Relaxed structures from a DFT study of CH3CH adsorbed on Ru(10-15)

They can include metastable forms and reference structures, such as a clean host or a free molecule. Learned potentials proposed many of the starting structures, and made any amorphous part.

A slab (C2H4Ru80), relaxed in rev-vdW-DF2 with the first 40 atoms held:
86
Lattice="12.5651 0 0 -1.1695 10.7792 0 0 0 25" pbc="T T F"
Ru 6.883 0.747 6
Ru 6.591 3.442 6
Ru 6.299 6.136 6
Ru 6.006 8.831 6
Ru 0.308 0.034 6.134
Ru 0.016 2.728 6.134
Ru -0.276 5.423 6.134
Ru -0.569 8.118 6.134
Ru 4.544 1.856 6.803
Ru 4.252 4.551 6.803
Ru 3.96 7.246 6.803
Ru 3.667 9.941 6.803
Ru 10.535 1.143 6.937
Ru 10.242 3.838 6.937
Ru 9.95 6.533 6.937
Ru 9.657 9.227 6.937
Ru 2.498 0.271 7.607
Ru 2.205 2.966 7.607
Ru 1.913 5.661 7.607
Ru 1.621 8.355 7.607
Ru 8.196 2.252 7.741
Ru 7.903 4.947 7.741
Ru 7.611 7.642 7.741
Ru 7.318 10.337 7.741
Ru 0.159 1.381 8.411
Ru -0.134 4.075 8.411
Ru -0.426 6.77 8.411
Ru -0.718 9.465 8.411
Ru 6.149 0.667 8.544
Ru 5.857 3.362 8.544
Ru 5.564 6.057 8.544
Ru 5.272 8.752 8.544
Ru 10.385 2.49 9.214
Ru 10.092 5.185 9.214
Ru 9.8 7.88 9.214
Ru 9.508 10.574 9.214
Ru 3.81 1.777 9.348
Ru 3.518 4.471 9.348
Ru 3.225 7.166 9.348
Ru 2.933 9.861 9.348
Ru 8.353 0.907 10.016
Ru 8.054 3.605 10.009
Ru 7.763 6.295 10.01
Ru 7.47 8.987 10.009
Ru 1.766 0.191 10.111
Ru 1.473 2.888 10.111
Ru 1.183 5.581 10.111
Ru 0.89 8.274 10.11
Ru 6.002 2.008 10.798
Ru 5.71 4.705 10.793
Ru 5.417 7.41 10.792
Ru 5.122 10.107 10.799
Ru 11.967 1.298 10.934
Ru 11.678 3.997 10.934
Ru 11.382 6.688 10.936
Ru 11.095 9.382 10.932
Ru 3.935 0.427 11.609
Ru 9.623 2.409 11.746
Ru 3.632 3.11 11.658
Ru 9.338 5.104 11.74
Ru 3.341 5.816 11.653
Ru 9.047 7.797 11.739
Ru 3.045 8.52 11.657
Ru 8.746 10.491 11.745
Ru 1.575 1.533 12.317
Ru 1.285 4.232 12.323
Ru 0.995 6.92 12.322
Ru 0.702 9.618 12.317
Ru 7.604 0.825 12.454
Ru 7.252 3.506 12.479
Ru 6.966 6.21 12.466
Ru 6.665 8.913 12.479
Ru 11.886 2.653 13.077
Ru 11.602 5.349 13.081
Ru 11.306 8.047 13.079
Ru 11.009 10.736 13.078
Ru 5.03 4.628 13.226
Ru 4.737 7.338 13.225
Ru 5.308 2.024 13.296
Ru 4.448 9.942 13.295
C 5.311 0.578 14.735
H 3.148 0.359 14.986
H 6.248 0.678 15.321
C 4.064 0.439 15.59
H 2.958 10.32 16.231
H 3.955 1.307 16.264

A slab (C2H4Ru80), relaxed in rev-vdW-DF2 with the first 40 atoms held:
86
Lattice="12.5651 0 0 -1.1695 10.7792 0 0 0 25" pbc="T T F"
Ru 6.883 0.747 6
Ru 6.591 3.442 6
Ru 6.299 6.136 6
Ru 6.006 8.831 6
Ru 0.308 0.034 6.134
Ru 0.016 2.728 6.134
Ru -0.276 5.423 6.134
Ru -0.569 8.118 6.134
Ru 4.544 1.856 6.803
Ru 4.252 4.551 6.803
Ru 3.96 7.246 6.803
Ru 3.667 9.941 6.803
Ru 10.535 1.143 6.937
Ru 10.242 3.838 6.937
Ru 9.95 6.533 6.937
Ru 9.657 9.227 6.937
Ru 2.498 0.271 7.607
Ru 2.205 2.966 7.607
Ru 1.913 5.661 7.607
Ru 1.621 8.355 7.607
Ru 8.196 2.252 7.741
Ru 7.903 4.947 7.741
Ru 7.611 7.642 7.741
Ru 7.318 10.337 7.741
Ru 0.159 1.381 8.411
Ru -0.134 4.075 8.411
Ru -0.426 6.77 8.411
Ru -0.718 9.465 8.411
Ru 6.149 0.667 8.544
Ru 5.857 3.362 8.544
Ru 5.564 6.057 8.544
Ru 5.272 8.752 8.544
Ru 10.385 2.49 9.214
Ru 10.092 5.185 9.214
Ru 9.8 7.88 9.214
Ru 9.508 10.574 9.214
Ru 3.81 1.777 9.348
Ru 3.518 4.471 9.348
Ru 3.225 7.166 9.348
Ru 2.933 9.861 9.348
Ru 8.348 0.902 10.009
Ru 8.06 3.601 10.015
Ru 7.762 6.299 10.009
Ru 7.472 8.991 10.01
Ru 1.766 0.19 10.109
Ru 1.475 2.886 10.114
Ru 1.18 5.583 10.109
Ru 0.889 8.275 10.11
Ru 5.998 2.021 10.8
Ru 5.708 4.704 10.799
Ru 5.418 7.4 10.793
Ru 5.125 10.105 10.793
Ru 11.972 1.297 10.933
Ru 11.674 3.993 10.935
Ru 11.385 6.691 10.934
Ru 11.088 9.384 10.936
Ru 3.644 3.122 11.61
Ru 3.047 8.51 11.65
Ru 3.922 0.432 11.655
Ru 9.624 2.407 11.745
Ru 9.331 5.104 11.745
Ru 3.338 5.808 11.656
Ru 9.046 7.799 11.74
Ru 8.755 10.492 11.739
Ru 1.581 1.535 12.318
Ru 1.284 4.227 12.317
Ru 0.993 6.925 12.322
Ru 0.702 9.616 12.321
Ru 7.536 0.83 12.48
Ru 7.309 3.519 12.457
Ru 6.954 6.198 12.481
Ru 6.672 8.904 12.466
Ru 11.887 2.651 13.078
Ru 11.594 5.348 13.078
Ru 11.31 8.045 13.081
Ru 11.014 10.741 13.079
Ru 4.736 7.324 13.227
Ru 4.444 10.032 13.226
Ru 5.338 1.86 13.299
Ru 5.028 4.719 13.298
C 5.045 3.276 14.738
H 3.976 3.158 15.035
H 7.044 3.491 15.592
C 5.999 3.379 15.913
H 5.932 2.48 16.549
H 5.744 4.246 16.547

A slab (C2H4Ru80), relaxed in rev-vdW-DF2 with the first 40 atoms held:
86
Lattice="12.5651 0 0 -1.1695 10.7792 0 0 0 25" pbc="T T F"
Ru 6.883 0.747 6
Ru 6.591 3.442 6
Ru 6.299 6.136 6
Ru 6.006 8.831 6
Ru 0.308 0.034 6.134
Ru 0.016 2.728 6.134
Ru -0.276 5.423 6.134
Ru -0.569 8.118 6.134
Ru 4.544 1.856 6.803
Ru 4.252 4.551 6.803
Ru 3.96 7.246 6.803
Ru 3.667 9.941 6.803
Ru 10.535 1.143 6.937
Ru 10.242 3.838 6.937
Ru 9.95 6.533 6.937
Ru 9.657 9.227 6.937
Ru 2.498 0.271 7.607
Ru 2.205 2.966 7.607
Ru 1.913 5.661 7.607
Ru 1.621 8.355 7.607
Ru 8.196 2.252 7.741
Ru 7.903 4.947 7.741
Ru 7.611 7.642 7.741
Ru 7.318 10.337 7.741
Ru 0.159 1.381 8.411
Ru -0.134 4.075 8.411
Ru -0.426 6.77 8.411
Ru -0.718 9.465 8.411
Ru 6.149 0.667 8.544
Ru 5.857 3.362 8.544
Ru 5.564 6.057 8.544
Ru 5.272 8.752 8.544
Ru 10.385 2.49 9.214
Ru 10.092 5.185 9.214
Ru 9.8 7.88 9.214
Ru 9.508 10.574 9.214
Ru 3.81 1.777 9.348
Ru 3.518 4.471 9.348
Ru 3.225 7.166 9.348
Ru 2.933 9.861 9.348
Ru 8.353 0.905 10.013
Ru 8.053 3.596 10.006
Ru 7.763 6.294 10.007
Ru 7.468 8.994 10.006
Ru 1.768 0.191 10.117
Ru 1.476 2.891 10.114
Ru 1.181 5.58 10.12
Ru 0.888 8.281 10.112
Ru 6.002 2.018 10.796
Ru 5.711 4.71 10.794
Ru 5.415 7.404 10.794
Ru 5.127 10.101 10.793
Ru 11.967 1.294 10.942
Ru 11.671 3.992 10.933
Ru 11.388 6.688 10.944
Ru 11.095 9.379 10.956
Ru 3.927 0.429 11.643
Ru 3.639 3.123 11.641
Ru 3.339 5.817 11.647
Ru 3.051 8.511 11.647
Ru 9.633 2.417 11.745
Ru 9.338 5.093 11.715
Ru 9.034 7.797 11.718
Ru 8.757 10.483 11.744
Ru 1.581 1.537 12.322
Ru 1.275 4.225 12.338
Ru 1.014 6.92 12.307
Ru 0.737 9.657 12.321
Ru 7.546 0.821 12.472
Ru 7.258 3.515 12.471
Ru 6.96 6.211 12.468
Ru 6.676 8.903 12.468
Ru 11.89 2.643 13.087
Ru 11.623 5.401 13.126
Ru 11.035 10.76 13.085
Ru 5.324 1.94 13.232
Ru 5.029 4.637 13.228
Ru 4.739 7.332 13.23
Ru 11.283 8.031 13.163
Ru 4.445 10.026 13.23
C 10.678 6.56 14.523
H 9.631 6.34 14.765
H -0.608 8.336 14.948
C 11.425 7.428 15.484
H -0.257 6.953 15.939
H 10.789 7.897 16.248

A slab (C2H4Ru80), relaxed in rev-vdW-DF2 with the first 40 atoms held:
86
Lattice="12.5651 0 0 -1.1695 10.7792 0 0 0 25" pbc="T T F"
Ru 6.883 0.747 6
Ru 6.591 3.442 6
Ru 6.299 6.136 6
Ru 6.006 8.831 6
Ru 0.308 0.034 6.134
Ru 0.016 2.728 6.134
Ru -0.276 5.423 6.134
Ru -0.569 8.118 6.134
Ru 4.544 1.856 6.803
Ru 4.252 4.551 6.803
Ru 3.96 7.246 6.803
Ru 3.667 9.941 6.803
Ru 10.535 1.143 6.937
Ru 10.242 3.838 6.937
Ru 9.95 6.533 6.937
Ru 9.657 9.227 6.937
Ru 2.498 0.271 7.607
Ru 2.205 2.966 7.607
Ru 1.913 5.661 7.607
Ru 1.621 8.355 7.607
Ru 8.196 2.252 7.741
Ru 7.903 4.947 7.741
Ru 7.611 7.642 7.741
Ru 7.318 10.337 7.741
Ru 0.159 1.381 8.411
Ru -0.134 4.075 8.411
Ru -0.426 6.77 8.411
Ru -0.718 9.465 8.411
Ru 6.149 0.667 8.544
Ru 5.857 3.362 8.544
Ru 5.564 6.057 8.544
Ru 5.272 8.752 8.544
Ru 10.385 2.49 9.214
Ru 10.092 5.185 9.214
Ru 9.8 7.88 9.214
Ru 9.508 10.574 9.214
Ru 3.81 1.777 9.348
Ru 3.518 4.471 9.348
Ru 3.225 7.166 9.348
Ru 2.933 9.861 9.348
Ru 8.346 0.908 10.007
Ru 8.057 3.598 10.009
Ru 7.763 6.293 10.013
Ru 7.464 8.991 10.015
Ru 1.766 0.192 10.109
Ru 1.476 2.885 10.11
Ru 1.183 5.579 10.112
Ru 0.886 8.276 10.111
Ru 6.007 2.007 10.792
Ru 5.708 4.715 10.79
Ru 5.416 7.4 10.817
Ru 5.118 10.094 10.799
Ru 11.971 1.301 10.933
Ru 11.677 3.993 10.933
Ru 11.388 6.686 10.932
Ru 11.09 9.384 10.932
Ru 3.043 8.514 11.606
Ru 3.925 0.416 11.655
Ru 9.633 2.407 11.739
Ru 3.634 3.13 11.654
Ru 9.335 5.102 11.745
Ru 3.338 5.82 11.656
Ru 9.033 7.803 11.745
Ru 8.745 10.491 11.745
Ru 1.579 1.535 12.323
Ru 1.287 4.229 12.324
Ru 0.994 6.924 12.319
Ru 0.694 9.617 12.317
Ru 7.547 0.803 12.483
Ru 7.26 3.516 12.466
Ru 7.003 6.189 12.467
Ru 6.716 8.91 12.457
Ru 11.893 2.654 13.078
Ru 11.595 5.347 13.078
Ru 11.297 8.042 13.075
Ru 11.007 10.738 13.077
Ru 5.327 1.938 13.226
Ru 5.034 4.623 13.222
Ru 4.698 7.258 13.313
Ru 4.416 10.132 13.296
C 4.117 8.685 14.67
H 5.623 7.108 15.033
H 3.064 8.681 14.995
C 5.114 8.025 15.566
H 5.991 8.639 15.812
H 4.67 7.578 16.467

A slab (C2H4Ru80), relaxed in rev-vdW-DF2 with the first 40 atoms held:
86
Lattice="12.5651 0 0 -1.1695 10.7792 0 0 0 25" pbc="T T F"
Ru 6.883 0.747 6
Ru 6.591 3.442 6
Ru 6.299 6.136 6
Ru 6.006 8.831 6
Ru 0.308 0.034 6.134
Ru 0.016 2.728 6.134
Ru -0.276 5.423 6.134
Ru -0.569 8.118 6.134
Ru 4.544 1.856 6.803
Ru 4.252 4.551 6.803
Ru 3.96 7.246 6.803
Ru 3.667 9.941 6.803
Ru 10.535 1.143 6.937
Ru 10.242 3.838 6.937
Ru 9.95 6.533 6.937
Ru 9.657 9.227 6.937
Ru 2.498 0.271 7.607
Ru 2.205 2.966 7.607
Ru 1.913 5.661 7.607
Ru 1.621 8.355 7.607
Ru 8.196 2.252 7.741
Ru 7.903 4.947 7.741
Ru 7.611 7.642 7.741
Ru 7.318 10.337 7.741
Ru 0.159 1.381 8.411
Ru -0.134 4.075 8.411
Ru -0.426 6.77 8.411
Ru -0.718 9.465 8.411
Ru 6.149 0.667 8.544
Ru 5.857 3.362 8.544
Ru 5.564 6.057 8.544
Ru 5.272 8.752 8.544
Ru 10.385 2.49 9.214
Ru 10.092 5.185 9.214
Ru 9.8 7.88 9.214
Ru 9.508 10.574 9.214
Ru 3.81 1.777 9.348
Ru 3.518 4.471 9.348
Ru 3.225 7.166 9.348
Ru 2.933 9.861 9.348
Ru 8.349 0.907 10.01
Ru 8.051 3.598 9.998
Ru 7.765 6.293 10.012
Ru 7.47 8.99 10.008
Ru 1.768 0.187 10.114
Ru 1.467 2.891 10.119
Ru 1.182 5.577 10.118
Ru 0.892 8.283 10.112
Ru 6.002 2.013 10.795
Ru 5.706 4.708 10.797
Ru 5.415 7.405 10.797
Ru 5.131 10.101 10.792
Ru 11.971 1.283 10.931
Ru 11.679 4.013 10.921
Ru 11.382 6.694 10.917
Ru 11.086 9.379 10.941
Ru 3.924 0.426 11.647
Ru 3.625 3.124 11.648
Ru 3.338 5.812 11.645
Ru 3.046 8.508 11.647
Ru 9.628 2.409 11.745
Ru 9.334 5.103 11.746
Ru 9.046 7.795 11.737
Ru 8.753 10.492 11.742
Ru 1.593 1.498 12.317
Ru 1.01 6.96 12.308
Ru 0.688 9.612 12.326
Ru 1.316 4.22 12.394
Ru 7.551 0.82 12.471
Ru 7.259 3.512 12.47
Ru 6.963 6.209 12.471
Ru 6.672 8.903 12.47
Ru 11.862 2.625 13.092
Ru 11.583 5.375 13.137
Ru 11.306 8.013 13.083
Ru 11.007 10.732 13.087
Ru 5.323 1.943 13.228
Ru 5.02 4.635 13.229
Ru 4.737 7.329 13.232
Ru 4.442 10.024 13.226
C 0.299 4.203 14.247
H -0.182 3.187 14.72
H 1.619 5.618 15.23
C 1.088 4.683 15.456
H 1.831 3.928 15.767
H 0.416 4.867 16.313
